Relaxed structures from a DFT study of Si on Al's site in a stack of amorphous Al2O3 between TaN(001) electrodes with 4.8 more O per nm²

They can include metastable forms and reference structures, such as a clean host or a free molecule. Learned potentials proposed many of the starting structures, and made any amorphous part.

A periodic cell (Al73N65O123SiTa65), relaxed in r2SCAN:
327
Lattice="11.2093 0 0 0 11.2093 0 0.498 0.6534 28.3626" pbc="T T T"
N 8.283 6.126 0.029
N 5.545 7.933 0.036
N 0.655 0.15 0.081
Ta 2.86 0.574 0.103
N 9.164 1.928 0.125
N 2.351 2.755 0.105
N 6.647 3.658 0.097
N 10.82 4.512 0.084
N 3.881 5.346 0.08
Ta 7.732 8.336 0.093
Ta 0.956 9.136 0.109
N 3.109 9.635 0.121
Ta 5.282 10.151 0.113
N 7.463 10.573 0.14
Ta 9.677 10.941 0.201
N 4.559 3.125 2.036
N 5.954 5.828 2.016
Ta 1.299 7.201 2.017
Ta 4.895 0.919 2.118
N 0.306 2.346 2.081
N 1.712 5.006 2.12
Ta 10.078 8.842 2.138
Ta 0.354 0.232 2.19
N 2.657 0.619 2.23
N 7.064 1.529 2.224
Ta 8.146 6.224 2.24
N 3.549 7.436 2.207
Ta 5.815 7.946 2.164
Ta 9.308 1.912 2.301
Ta 2.41 2.881 2.308
Ta 6.556 3.795 2.288
N 8.716 4.066 2.26
Ta 10.876 4.361 2.279
Ta 3.869 5.245 2.269
N 10.374 6.617 2.252
Ta 2.976 9.509 2.298
Ta 7.244 10.486 2.294
N 7.99 8.412 2.362
N 0.895 9.361 2.416
N 5.088 9.947 2.356
N 9.424 10.933 2.415
Ta 2.691 0.773 4.329
Ta 11.202 2.297 4.29
Ta 4.273 3.224 4.265
Ta 6.212 5.755 4.266
N 1.365 6.98 4.258
N 4.806 1.054 4.441
N 6.45 3.505 4.428
N 10.798 4.496 4.411
Ta 1.879 4.862 4.372
Ta 3.401 7.613 4.446
N 5.581 7.89 4.437
N 10 8.841 4.434
N 3.197 9.84 4.413
N 7.629 10.49 4.42
N 0.646 0.126 4.456
Ta 6.939 1.318 4.466
N 8.997 2.033 4.458
N 4.019 5.452 4.457
N 8.356 6.368 4.458
Ta 7.691 8.396 4.495
Ta 5.386 10.11 4.508
N 2.113 2.775 4.605
Ta 8.556 4.204 4.583
Ta 10.493 6.693 4.638
Ta 1.054 9.153 4.603
Ta 9.701 11.1 4.565
N 4.462 3.181 6.482
Ta 2.984 9.571 6.549
N 2.617 0.589 6.608
N 7.055 1.526 6.573
Ta 9.29 1.74 6.637
N 11.295 2.459 6.555
Ta 6.638 3.772 6.573
Ta 10.887 4.638 6.584
N 1.8 5.003 6.605
Ta 3.945 5.184 6.637
N 6.03 5.854 6.579
Ta 8.171 6.078 6.647
Ta 1.22 7.13 6.578
Ta 10.107 8.722 6.616
Ta 7.204 10.49 6.555
Ta 0.369 0.246 6.679
N 8.827 3.927 6.713
N 3.458 7.416 6.663
Ta 5.642 8.036 6.723
N 7.875 8.338 6.722
N 5.042 10.188 6.702
N 9.399 10.769 6.66
Ta 4.832 1.141 6.797
Ta 2.218 2.77 6.805
N 0.904 9.341 6.842
N 10.267 6.649 6.89
Ta 6.843 1.465 8.731
N 9.132 1.879 8.735
N 10.853 4.526 8.748
N 1.352 7.03 8.744
N 3.024 9.643 8.731
N 7.343 10.539 8.707
Ta 9.688 11.035 8.749
Ta 4.255 3.163 8.78
N 6.434 3.616 8.785
Ta 1.815 4.738 8.82
N 4.042 5.355 8.766
N 9.974 8.805 8.817
Ta 2.521 0.775 8.907
Ta 0.202 2.432 8.932
Ta 8.584 4.032 8.869
N 8.184 6.226 8.87
Ta 3.577 7.533 8.914
Ta 5.201 9.911 8.878
N 0.519 11.399 8.888
N 4.722 0.938 8.976
N 5.698 7.743 9.005
Ta 7.697 8.419 9.013
Ta 10.497 6.717 9.114
Ta 0.924 9.142 9.127
Ta 6.182 5.615 9.384
N 2.234 2.804 9.652
O 6.646 1.326 10.748
O 8.776 3.902 10.741
O 3.366 7.331 10.725
O 7.986 8.762 10.836
O 2.854 0.612 10.875
O 11.185 2.398 10.855
O 4.284 3.004 10.928
O 10.676 6.372 10.95
O 0.894 9.243 10.924
O 5.039 10.233 10.896
O 9.702 11.144 10.861
Al 4.761 0.971 10.961
O 1.859 4.796 10.966
O 6.203 5.325 11.168
Si 2.667 3.299 11.306
Al 8.897 9.878 11.814
Al 10.656 1.088 11.852
Al 0.767 5.819 12.004
Al 7.722 1.584 12.113
Al 9.657 3.849 12.238
Al 3.336 6.835 12.393
Al 4.341 9.646 12.413
O 9.37 2.11 12.639
Al 2.505 0.652 12.699
O 4.492 0.89 12.747
O 2.228 2.526 12.656
O 1.556 7.259 12.728
Al 0.963 9.105 12.71
Al 6.725 4.668 12.761
O 10.181 9.189 12.804
O 2.656 9.943 12.814
O 7.909 11.099 12.76
O 6.641 2.825 12.851
O 3.433 5.183 12.882
O 4.612 7.926 12.878
O 11.213 4.496 13.002
O 0.608 11.496 12.953
O 8.489 4.835 13.161
O 7.088 7.032 13.216
Al 5.45 1.928 13.825
Al 6.082 8.29 13.891
Al 8.462 6.38 14.015
O 5.224 9.937 14.013
O 5.756 4.865 14.244
Al 3.949 4.573 14.417
Al 0.638 3.674 14.483
O 10.028 7.089 14.48
O 7.905 9.132 14.545
Al 7.919 10.99 14.541
Al 9.949 8.984 14.567
O 2.671 0.433 14.746
O 0.612 9.281 14.652
O 6.643 1.039 14.839
O 4.235 2.759 14.769
Al 0.446 11.465 14.838
O 9.732 11.059 14.946
O 0.792 2.028 14.963
O 2.248 4.115 15.179
Al 3.907 10.389 15.163
Al 2.626 2.172 15.458
Al 6.036 5.981 15.584
O 4.009 6.095 15.61
O 7.826 6.177 15.622
O 5.838 7.854 15.647
O 10.585 4.26 15.652
Al 10.752 6.027 15.729
O 1.249 6.513 15.802
O 3.161 8.859 15.778
Al 1.488 8.313 15.874
Al 7.682 8.815 16.325
O 9.601 9.043 16.474
Al 6.315 0.721 16.568
Al 2.583 5.327 16.637
Al 4.262 7.73 16.635
O 7.647 10.679 16.552
O 4.781 11.037 16.599
O 0.372 11.17 16.656
Al 9.721 11.031 16.882
Al 9.68 3.455 17.03
O 8.077 4.07 17.129
O 2.527 1.882 17.223
O 9.902 6.366 17.21
O 9.636 1.705 17.267
O 6.075 5.516 17.293
O 3.985 4.238 17.37
Al 8.055 5.926 17.493
O 0.849 8.388 17.529
O 6.235 2.059 17.562
O 7.58 7.725 17.674
Al 10.331 7.98 17.728
Al 6.46 3.721 17.827
O 1.546 4.323 17.764
Al 1.548 0.509 17.883
O 3.164 6.828 17.884
O 4.963 8.79 17.981
O 2.6 10.445 18.344
Al 4.3 10.441 18.265
Al 2.972 3.249 18.424
O 10.191 3.936 18.697
Al 4.638 5.392 18.698
O 9.594 10.892 18.748
Al 1.848 7.671 18.866
Al 6.342 8.088 18.875
Al 9.998 1.426 19.006
Al 0.51 4.729 19.065
O 0.56 1.303 19.227
O 8.067 5.54 19.295
O 0.6 6.442 19.342
O 9.88 8.239 19.335
O 5.818 4.168 19.412
O 5.58 6.72 19.589
O 3.291 4.666 19.714
O 7.254 9.323 19.657
O 5.098 11.164 19.665
O 3.087 2.005 19.863
Al 9.006 9.68 20.019
Al 9.014 4.277 20.171
O 9.223 2.311 20.36
O 1.57 8.424 20.443
O 0.935 3.796 20.528
Al 6.594 5.499 20.531
Al 1.447 2.092 20.555
Al 11.039 7.642 20.602
Al 6.45 10.519 20.748
Al 4.373 1.167 20.997
O 8.182 10.989 21.063
O 10.066 5.341 21.273
O 7.603 4.246 21.371
Al 3.664 4.367 21.385
O 9.992 9.028 21.492
Al 8.718 1.286 21.714
O 4.968 5.513 21.715
O 5.924 0.672 21.835
O 7.677 6.84 21.82
O 5.878 9.155 21.852
Al 0.604 4.915 21.978
O 3.533 11.063 21.981
O 4.232 2.794 22.062
O 0.589 6.835 22.083
O 1.381 1.435 22.164
Al 1.755 8.193 22.319
O 10.154 0.606 22.545
O 2.358 4.933 22.536
Al 9.08 6.112 22.591
O 3.531 8.152 22.59
O 1.076 9.854 22.665
Al 6.875 8.019 22.828
Al 4.461 9.735 22.803
Al 10.521 10.073 22.752
O 7.718 2.068 22.947
Al 4.372 6.61 22.944
O 11.142 3.563 22.971
Al 7.444 3.796 23.036
Al 2.109 11.226 23.011
Al 11.189 1.856 23.313
Al 6.509 0.786 23.515
O 8.771 4.741 23.698
Al 4.542 3.037 23.825
O 5.828 7.027 23.829
O 9.802 7.164 23.872
O 5.983 4.125 23.957
O 7.803 8.832 24.051
O 5.612 10.343 24.072
O 1.586 7.839 24.329
O 5.138 1.519 24.419
O 3.877 5.715 24.388
O 3.181 10.317 24.36
O 1.072 0.811 24.532
O 2.885 3.173 24.546
Al 2.303 4.911 24.504
O 10.337 9.779 24.497
O 9.982 2.31 24.635
Al 10.227 4.09 24.558
O 0.485 5.25 24.582
O 7.788 11.43 24.677
Al 11.341 6.945 24.753
Al 5.548 5.553 25.072
Al 9.228 8.419 25.097
Al 6.998 9.93 25.28
Al 4.514 11.3 25.329
Al 2.499 8.937 25.354
Al 8.87 1.311 25.524
Al 2.081 1.995 25.566
Al 11.308 10.779 25.573
O 9.55 4.562 26.224
O 10.567 7.57 26.236
O 5.011 4.189 26.323
O 2.274 5.348 26.319
O 6.52 6.344 26.335
O 3.804 8.333 26.33
O 3.301 1.025 26.362
O 0.864 2.836 26.442
O 8.181 9.111 26.425
O 1.36 9.871 26.361
O 7.742 2.206 26.487
O 5.75 10.659 26.461
O 10.095 11.629 26.475
Ta 9.313 4.638 27.997
Ta 4.936 3.871 28.102
Ta 2.262 5.526 28.099
N 1.773 7.606 28.147
N 5.395 1.762 28.223
Ta 6.697 6.514 28.163
Ta 3.867 8.144 28.225
Ta 7.432 2.116 28.312
Ta 0.551 2.971 28.298
Ta 10.875 7.475 28.304
N 10.412 9.493 28.325

A periodic cell (Al73N65O123SiTa65), relaxed in r2SCAN:
327
Lattice="11.2093 0 0 0 11.2093 0 0.498 0.6534 28.3626" pbc="T T T"
N 0.675 0.132 0.076
Ta 2.867 0.568 0.099
N 9.161 1.925 0.111
N 2.357 2.749 0.106
N 6.649 3.648 0.101
N 10.834 4.489 0.093
N 3.906 5.33 0.087
N 5.61 7.923 0.068
Ta 7.836 8.299 0.079
Ta 0.987 9.113 0.112
N 3.135 9.621 0.126
Ta 5.292 10.175 0.107
N 7.45 10.536 0.184
Ta 9.697 10.997 0.196
N 5.986 5.797 2.027
Ta 1.312 7.196 2.049
Ta 4.923 0.917 2.113
N 0.326 2.333 2.082
N 4.583 3.122 2.055
N 1.722 4.988 2.127
Ta 10.074 8.739 2.125
Ta 0.379 0.226 2.194
N 2.684 0.593 2.221
N 7.092 1.554 2.229
Ta 8.203 6.245 2.184
N 3.571 7.405 2.185
Ta 5.841 7.896 2.192
Ta 9.317 1.91 2.307
Ta 2.431 2.868 2.31
Ta 6.587 3.781 2.293
N 8.728 4.067 2.254
Ta 10.877 4.339 2.266
Ta 3.876 5.213 2.269
N 10.414 6.561 2.297
N 7.967 8.468 2.325
Ta 2.976 9.467 2.293
N 5.115 9.918 2.297
Ta 7.251 10.544 2.346
N 0.877 9.351 2.398
N 9.462 10.884 2.378
Ta 2.697 0.744 4.326
Ta 11.231 2.27 4.291
Ta 4.302 3.19 4.298
Ta 6.241 5.738 4.273
N 1.39 6.944 4.268
N 4.821 1.032 4.421
N 6.481 3.489 4.432
N 10.839 4.47 4.404
Ta 1.921 4.838 4.378
N 4.057 5.437 4.433
N 8.374 6.355 4.428
Ta 3.423 7.592 4.424
Ta 7.714 8.383 4.445
N 10.021 8.81 4.428
N 3.219 9.812 4.4
Ta 5.411 10.104 4.438
Ta 6.96 1.303 4.463
N 9.019 2.017 4.462
N 5.601 7.884 4.469
N 7.663 10.474 4.462
Ta 9.723 11.087 4.517
N 0.66 11.303 4.46
N 2.13 2.748 4.601
Ta 8.594 4.193 4.571
Ta 10.514 6.662 4.625
Ta 1.069 9.125 4.589
N 0.119 2.467 6.508
N 4.52 3.182 6.505
Ta 3.016 9.537 6.539
N 2.644 0.56 6.576
N 7.077 1.482 6.574
Ta 9.316 1.713 6.621
Ta 6.685 3.78 6.567
Ta 10.87 4.626 6.58
N 1.796 4.979 6.599
Ta 3.954 5.163 6.589
N 6.066 5.839 6.591
Ta 8.238 6.07 6.639
Ta 1.242 7.109 6.562
Ta 10.13 8.714 6.617
N 5.07 10.168 6.643
Ta 7.222 10.422 6.561
N 9.43 10.753 6.63
Ta 0.398 0.236 6.694
Ta 4.846 1.128 6.749
N 8.847 3.891 6.707
N 3.485 7.395 6.664
N 7.91 8.306 6.704
Ta 2.276 2.758 6.781
Ta 5.672 8.017 6.773
N 0.935 9.32 6.823
N 10.313 6.651 6.901
Ta 6.895 1.436 8.714
N 9.192 1.871 8.736
Ta 0.243 2.359 8.748
N 10.89 4.514 8.735
N 1.373 7.013 8.733
N 3.061 9.606 8.725
N 7.398 10.513 8.684
Ta 9.732 11.009 8.733
N 6.528 3.607 8.753
Ta 1.869 4.712 8.801
N 4.055 5.306 8.772
N 10.009 8.775 8.817
Ta 2.597 0.715 8.868
N 4.784 0.852 8.905
Ta 4.347 3.133 8.89
Ta 8.668 4.015 8.861
N 8.228 6.199 8.864
Ta 3.588 7.495 8.928
Ta 5.242 9.87 8.852
N 0.573 11.36 8.897
Ta 7.728 8.385 9.01
N 5.71 7.723 9.078
Ta 0.954 9.146 9.124
Ta 10.566 6.685 9.215
Ta 6.185 5.644 9.316
N 2.27 2.739 9.561
O 6.762 1.281 10.711
O 8.884 3.923 10.739
O 3.28 7.278 10.732
O 4.554 2.811 10.754
O 8.015 8.782 10.821
O 2.85 0.611 10.854
Al 4.809 0.996 10.918
O 0.243 2.34 10.929
O 1.629 4.64 10.943
O 0.885 9.32 10.914
O 5.085 10.268 10.881
O 9.705 11.181 10.873
O 10.814 6.37 11.021
O 6.212 5.33 11.106
Si 1.793 2.999 11.206
Al 8.87 9.911 11.817
Al 10.667 1.065 11.883
Al 7.76 1.597 12.1
Al 0.961 5.818 12.174
Al 9.622 3.951 12.301
Al 4.407 9.795 12.44
Al 3.225 7.096 12.454
O 9.418 2.164 12.602
Al 2.545 0.628 12.704
O 4.51 0.837 12.729
O 2.191 2.461 12.659
Al 6.659 4.63 12.679
Al 0.899 9.256 12.709
O 6.646 2.811 12.847
O 1.46 7.476 12.774
O 4.616 8.034 12.847
O 10.134 9.248 12.838
O 2.687 9.976 12.824
O 7.917 11.14 12.799
O 2.905 5.458 12.979
O 0.601 11.418 12.962
O 11.192 4.505 13.083
O 8.394 4.889 13.14
O 7.134 7.229 13.166
Al 5.415 1.937 13.806
Al 6.048 8.334 13.928
O 5.554 4.997 14.024
Al 8.377 6.436 14.009
O 5.237 9.985 14.083
Al 3.751 4.644 14.292
O 9.942 7.131 14.521
Al 0.538 3.66 14.58
Al 9.897 9.018 14.592
Al 7.901 11.054 14.579
O 4.17 2.825 14.671
O 7.89 9.207 14.658
O 0.558 9.36 14.702
O 2.679 0.453 14.755
O 6.603 1.086 14.872
Al 0.421 11.434 14.877
O 0.746 2.002 14.96
O 9.705 11.12 14.992
O 2.166 4.084 15.208
Al 3.883 10.39 15.198
Al 2.6 2.184 15.453
Al 5.908 5.945 15.528
O 3.904 6.043 15.6
O 7.706 6.058 15.565
O 5.707 7.779 15.594
O 10.492 4.267 15.703
Al 10.67 6.042 15.736
O 1.173 6.508 15.804
O 3.111 8.857 15.778
Al 1.438 8.311 15.858
Al 7.75 8.973 16.434
O 9.604 9.107 16.544
Al 6.263 0.765 16.6
Al 2.541 5.299 16.647
Al 4.213 7.718 16.628
O 7.644 10.786 16.636
O 4.753 11.045 16.626
O 0.356 11.202 16.698
Al 9.724 11.089 16.929
Al 9.598 3.48 17.09
O 2.511 1.89 17.224
O 7.989 4.063 17.179
O 9.803 6.4 17.197
O 9.614 1.737 17.32
O 5.991 5.539 17.272
O 3.954 4.231 17.4
Al 7.953 5.938 17.457
O 0.832 8.389 17.528
O 6.112 2.093 17.591
O 7.502 7.747 17.617
Al 6.347 3.752 17.84
O 1.507 4.31 17.78
Al 10.323 7.974 17.755
Al 1.536 0.531 17.911
O 3.138 6.815 17.893
O 4.917 8.795 17.97
Al 4.269 10.445 18.283
Al 2.944 3.247 18.443
O 2.572 10.456 18.372
O 10.144 3.99 18.722
Al 4.566 5.435 18.716
O 9.596 10.914 18.791
Al 1.825 7.68 18.867
Al 6.3 8.106 18.862
Al 9.987 1.443 19.053
Al 0.484 4.74 19.084
O 0.55 1.333 19.249
O 8.007 5.592 19.286
O 0.558 6.459 19.319
O 5.755 4.215 19.433
O 9.845 8.242 19.35
O 5.532 6.755 19.595
O 7.237 9.34 19.633
O 3.234 4.692 19.735
O 5.079 11.168 19.673
O 3.07 2.018 19.875
Al 8.991 9.688 20.038
Al 8.969 4.333 20.167
O 9.202 2.334 20.381
O 1.55 8.424 20.443
O 0.905 3.81 20.543
Al 6.551 5.532 20.532
Al 1.435 2.114 20.579
Al 11.011 7.635 20.613
Al 6.435 10.528 20.748
Al 4.362 1.18 21.006
O 8.165 10.989 21.082
O 10.042 5.382 21.269
O 7.571 4.274 21.364
Al 3.65 4.38 21.395
O 9.981 9.03 21.506
Al 8.706 1.294 21.723
O 4.948 5.535 21.723
O 5.915 0.685 21.834
O 7.656 6.86 21.828
O 5.868 9.164 21.849
Al 0.589 4.927 21.994
O 3.525 11.076 21.988
O 4.225 2.807 22.066
O 0.59 6.834 22.08
O 1.377 1.448 22.18
Al 1.747 8.198 22.315
O 10.149 0.612 22.541
O 2.343 4.929 22.549
Al 9.059 6.133 22.598
O 3.521 8.163 22.588
O 1.072 9.86 22.663
Al 6.859 8.034 22.838
Al 4.452 9.745 22.805
Al 10.518 10.082 22.756
O 7.706 2.083 22.949
O 11.117 3.568 22.964
Al 7.428 3.811 23.029
Al 4.361 6.625 22.958
Al 2.102 11.231 23.02
Al 11.18 1.861 23.319
Al 6.504 0.793 23.514
O 8.757 4.752 23.693
Al 4.536 3.043 23.831
O 5.813 7.046 23.843
O 9.805 7.171 23.87
O 5.972 4.136 23.957
O 7.802 8.834 24.057
O 5.615 10.349 24.068
O 1.584 7.838 24.327
O 5.135 1.524 24.419
O 3.868 5.719 24.394
O 3.186 10.312 24.359
O 1.07 0.808 24.538
Al 10.214 4.094 24.548
Al 2.295 4.912 24.51
O 10.339 9.79 24.5
O 9.976 2.313 24.633
O 2.881 3.174 24.552
O 0.477 5.25 24.577
O 7.79 11.433 24.668
Al 11.34 6.945 24.761
Al 5.537 5.555 25.083
Al 9.237 8.426 25.094
Al 2.502 8.932 25.349
Al 7.007 9.935 25.281
Al 4.517 11.301 25.327
Al 8.868 1.314 25.523
Al 2.081 1.991 25.569
Al 11.313 10.774 25.588
O 9.554 4.551 26.211
O 10.566 7.586 26.232
O 5.003 4.179 26.325
O 2.271 5.369 26.32
O 6.508 6.34 26.345
O 3.807 8.317 26.328
O 3.302 1.015 26.357
O 0.867 2.832 26.443
O 8.205 9.128 26.424
O 1.374 9.863 26.362
O 7.74 2.188 26.496
O 5.752 10.65 26.457
O 10.097 11.64 26.476
Ta 9.33 4.619 27.985
Ta 4.93 3.834 28.1
Ta 2.294 5.566 28.098
N 5.402 1.755 28.203
Ta 6.721 6.497 28.174
N 1.766 7.593 28.21
Ta 3.897 8.136 28.212
Ta 7.443 2.099 28.328
Ta 0.557 2.936 28.303
N 8.781 6.73 28.301
Ta 10.787 7.457 28.319
N 10.468 9.554 28.322

A periodic cell (Al74N65O123Ta65), relaxed in r2SCAN:
327
Lattice="11.2093 0 0 0 11.2093 0 0.498 0.6534 28.3626" pbc="T T T"
N 0.655 0.154 0.089
Ta 2.849 0.567 0.11
N 9.147 1.951 0.122
N 2.327 2.768 0.114
N 6.63 3.666 0.11
N 10.81 4.513 0.091
N 3.903 5.355 0.079
N 5.607 7.941 0.09
Ta 7.837 8.308 0.085
Ta 0.964 9.138 0.127
N 3.116 9.634 0.124
Ta 5.27 10.191 0.118
N 7.418 10.556 0.206
Ta 9.672 11.03 0.211
N 5.964 5.812 2.033
Ta 4.891 0.946 2.136
N 0.283 2.355 2.114
N 4.554 3.143 2.051
N 1.695 5.024 2.103
Ta 1.281 7.229 2.066
Ta 10.044 8.769 2.144
Ta 0.342 0.252 2.203
N 2.65 0.631 2.244
N 7.06 1.593 2.224
Ta 8.184 6.277 2.179
N 3.538 7.436 2.197
Ta 5.81 7.903 2.223
Ta 9.279 1.925 2.327
Ta 2.392 2.903 2.306
Ta 6.566 3.81 2.303
N 8.706 4.093 2.271
Ta 10.872 4.37 2.277
Ta 3.836 5.243 2.27
N 10.387 6.592 2.306
N 7.923 8.508 2.318
Ta 2.944 9.511 2.295
N 5.091 9.933 2.305
N 0.843 9.38 2.419
Ta 7.218 10.587 2.371
N 9.427 10.902 2.392
Ta 2.678 0.763 4.338
Ta 11.186 2.297 4.329
Ta 4.26 3.22 4.271
Ta 1.872 4.864 4.333
Ta 6.181 5.765 4.288
N 1.336 6.972 4.293
N 6.445 3.519 4.449
N 10.793 4.5 4.421
N 8.316 6.381 4.44
Ta 3.376 7.617 4.436
Ta 7.677 8.408 4.442
N 9.982 8.838 4.432
N 3.186 9.838 4.424
Ta 5.376 10.132 4.443
N 0.629 0.129 4.474
N 4.795 1.067 4.462
Ta 6.928 1.334 4.463
N 8.977 2.052 4.477
N 4 5.452 4.467
N 5.554 7.913 4.488
N 7.624 10.5 4.496
Ta 9.683 11.116 4.525
N 2.097 2.774 4.585
Ta 8.546 4.227 4.576
Ta 10.459 6.686 4.647
Ta 1.027 9.158 4.611
N 4.487 3.212 6.472
N 7.026 1.501 6.59
Ta 9.277 1.748 6.63
N 11.321 2.48 6.581
Ta 6.639 3.806 6.59
Ta 10.846 4.625 6.607
N 1.753 5.031 6.556
N 6.005 5.871 6.574
Ta 1.196 7.153 6.586
Ta 10.09 8.746 6.616
Ta 2.977 9.577 6.57
N 5.017 10.221 6.65
Ta 7.176 10.442 6.59
N 9.384 10.785 6.641
Ta 0.353 0.27 6.698
N 2.599 0.623 6.657
N 8.807 3.913 6.705
Ta 3.897 5.199 6.66
Ta 8.163 6.075 6.657
N 3.438 7.432 6.658
N 7.865 8.33 6.718
Ta 4.803 1.168 6.811
Ta 2.267 2.858 6.795
Ta 5.625 8.07 6.775
N 0.897 9.362 6.849
N 10.25 6.659 6.882
N 7.352 10.549 8.724
Ta 6.805 1.467 8.752
N 9.092 1.892 8.755
Ta 4.339 3.171 8.779
N 6.464 3.64 8.812
N 10.809 4.511 8.765
Ta 1.764 4.78 8.788
N 4.04 5.359 8.784
N 1.346 7.032 8.763
N 9.941 8.824 8.81
N 2.994 9.642 8.764
Ta 9.672 11.046 8.752
Ta 11.311 2.382 8.93
Ta 8.591 4.038 8.874
N 8.148 6.222 8.869
Ta 3.571 7.542 8.918
Ta 5.186 9.919 8.874
N 0.497 11.365 8.916
Ta 2.483 0.708 8.952
N 4.677 0.924 8.984
N 2.206 2.75 9.031
Ta 7.67 8.429 9.029
Ta 10.452 6.726 9.074
N 5.684 7.752 9.055
Ta 0.891 9.111 9.13
Ta 6.13 5.648 9.401
O 3.378 7.331 10.743
O 6.619 1.329 10.763
O 11.234 2.334 10.821
O 8.756 3.917 10.756
O 2.748 0.683 10.896
O 4.224 2.944 10.853
O 1.795 4.862 10.897
O 10.557 6.431 10.928
O 7.973 8.759 10.856
O 0.865 9.209 10.929
O 4.971 10.261 10.914
O 9.69 11.144 10.868
Al 4.703 1.026 10.976
O 6.15 5.326 11.187
Al 2.893 3.706 11.768
Al 8.892 9.874 11.822
Al 10.648 1.076 11.861
Al 0.666 5.85 11.908
Al 7.712 1.582 12.116
Al 9.614 3.875 12.264
Al 3.294 6.795 12.384
Al 4.279 9.595 12.394
O 9.369 2.123 12.618
O 1.537 7.202 12.715
Al 0.948 9.098 12.716
Al 2.463 0.718 12.757
O 4.426 0.973 12.76
Al 6.715 4.678 12.77
O 10.181 9.19 12.81
O 2.615 9.954 12.803
O 7.917 11.104 12.771
O 2.105 2.611 12.918
O 6.633 2.827 12.867
O 11.191 4.506 12.93
O 3.483 5.066 12.851
O 4.546 7.878 12.934
O 0.583 0.309 12.991
O 8.461 4.849 13.182
O 7.052 7.023 13.213
Al 5.459 1.914 13.855
Al 6.054 8.288 13.89
Al 8.456 6.41 14.003
O 5.195 9.932 13.972
Al 0.777 3.546 14.279
O 5.757 4.868 14.257
Al 3.986 4.544 14.517
O 10.043 7.072 14.452
O 7.904 9.112 14.533
Al 7.93 10.966 14.55
Al 9.959 8.964 14.574
O 0.616 9.258 14.649
O 2.681 0.42 14.765
O 6.648 1.007 14.844
O 4.273 2.743 14.834
Al 0.429 11.458 14.876
O 9.736 11.035 14.961
O 0.781 1.997 15.078
O 2.277 4.117 15.175
Al 3.913 10.382 15.165
Al 2.631 2.151 15.489
O 10.65 4.208 15.551
Al 6.053 5.995 15.588
O 4.017 6.101 15.597
O 7.831 6.228 15.615
Al 10.792 5.964 15.663
O 5.84 7.869 15.659
O 1.27 6.51 15.788
O 3.164 8.857 15.782
Al 1.492 8.306 15.881
Al 7.683 8.765 16.313
O 9.604 9.002 16.468
Al 6.335 0.691 16.579
Al 2.56 5.326 16.64
Al 4.256 7.731 16.645
O 7.654 10.64 16.551
O 4.795 11.018 16.603
O 0.375 11.115 16.682
Al 9.75 3.429 16.949
Al 9.721 11.003 16.896
O 8.138 4.06 17.064
O 9.648 1.681 17.24
O 9.94 6.316 17.165
O 2.548 1.856 17.251
O 3.968 4.24 17.346
O 6.102 5.467 17.272
Al 8.098 5.9 17.469
O 0.852 8.37 17.531
O 6.298 2.037 17.563
O 7.597 7.692 17.683
Al 10.342 7.931 17.712
Al 6.549 3.696 17.822
O 1.544 4.309 17.765
Al 1.552 0.483 17.896
O 3.158 6.823 17.872
O 4.971 8.773 17.994
Al 4.308 10.425 18.272
Al 2.977 3.241 18.423
O 2.609 10.421 18.355
O 10.205 3.876 18.672
Al 4.671 5.344 18.672
O 9.589 10.896 18.755
Al 1.852 7.657 18.864
Al 6.355 8.066 18.875
Al 10.004 1.443 18.985
Al 0.499 4.71 19.057
O 0.564 1.289 19.23
O 8.085 5.488 19.267
O 0.599 6.426 19.337
O 9.885 8.223 19.318
O 5.846 4.129 19.39
O 5.598 6.682 19.565
O 3.322 4.642 19.702
O 7.259 9.306 19.658
O 5.106 11.153 19.668
O 3.094 1.993 19.874
Al 9.012 9.67 20.009
Al 9.026 4.24 20.164
O 9.221 2.3 20.358
O 1.577 8.407 20.442
O 0.947 3.786 20.522
Al 6.604 5.469 20.514
Al 1.453 2.079 20.555
Al 11.044 7.638 20.592
Al 6.455 10.504 20.75
Al 4.376 1.156 21
O 8.183 10.971 21.069
O 10.073 5.313 21.26
O 7.609 4.233 21.367
Al 3.67 4.354 21.381
O 10.004 9.023 21.48
Al 8.718 1.272 21.711
O 4.981 5.498 21.707
O 5.925 0.658 21.838
O 7.695 6.836 21.809
O 5.882 9.14 21.855
Al 0.612 4.906 21.967
O 3.538 11.05 21.987
O 4.237 2.787 22.07
O 0.582 6.824 22.077
O 1.386 1.424 22.166
Al 1.756 8.178 22.318
O 10.158 0.599 22.539
O 2.366 4.935 22.528
Al 9.096 6.104 22.579
O 3.533 8.138 22.593
O 1.081 9.841 22.665
Al 10.527 10.068 22.746
Al 6.885 8.004 22.825
Al 4.466 9.722 22.804
O 7.719 2.06 22.945
Al 4.381 6.595 22.935
O 11.158 3.556 22.97
Al 7.448 3.79 23.034
Al 2.111 11.215 23.014
Al 11.192 1.847 23.31
Al 6.506 0.781 23.515
O 8.779 4.735 23.688
Al 4.541 3.036 23.831
O 5.837 7.01 23.823
O 9.808 7.161 23.869
O 5.99 4.115 23.966
O 7.799 8.824 24.058
O 5.61 10.335 24.079
O 1.585 7.829 24.334
O 5.134 1.514 24.421
O 3.883 5.706 24.383
O 3.18 10.309 24.367
O 1.071 0.807 24.538
Al 10.234 4.083 24.546
Al 2.304 4.917 24.51
O 10.337 9.787 24.495
O 9.979 2.305 24.625
O 2.882 3.177 24.555
O 0.486 5.245 24.585
O 7.784 11.428 24.68
Al 11.338 6.939 24.766
Al 5.548 5.544 25.075
Al 9.234 8.423 25.089
Al 7.001 9.929 25.285
Al 4.51 11.297 25.332
Al 2.489 8.936 25.356
Al 8.865 1.315 25.521
Al 2.076 1.995 25.569
Al 11.302 10.778 25.587
O 9.552 4.548 26.208
O 10.56 7.586 26.237
O 4.998 4.185 26.332
O 2.273 5.395 26.322
O 6.496 6.349 26.346
O 3.793 8.327 26.342
O 3.296 1.024 26.367
O 0.86 2.837 26.448
O 8.203 9.128 26.428
O 1.359 9.868 26.371
O 7.738 2.194 26.5
O 5.745 10.654 26.47
O 10.089 11.645 26.484
Ta 9.322 4.632 27.98
Ta 4.903 3.865 28.112
Ta 2.281 5.594 28.103
N 5.385 1.777 28.227
Ta 6.694 6.512 28.173
N 1.75 7.621 28.239
Ta 3.891 8.156 28.222
Ta 7.423 2.121 28.326
Ta 0.549 2.955 28.305
N 8.754 6.738 28.295
Ta 10.748 7.464 28.323
N 10.454 9.574 28.342
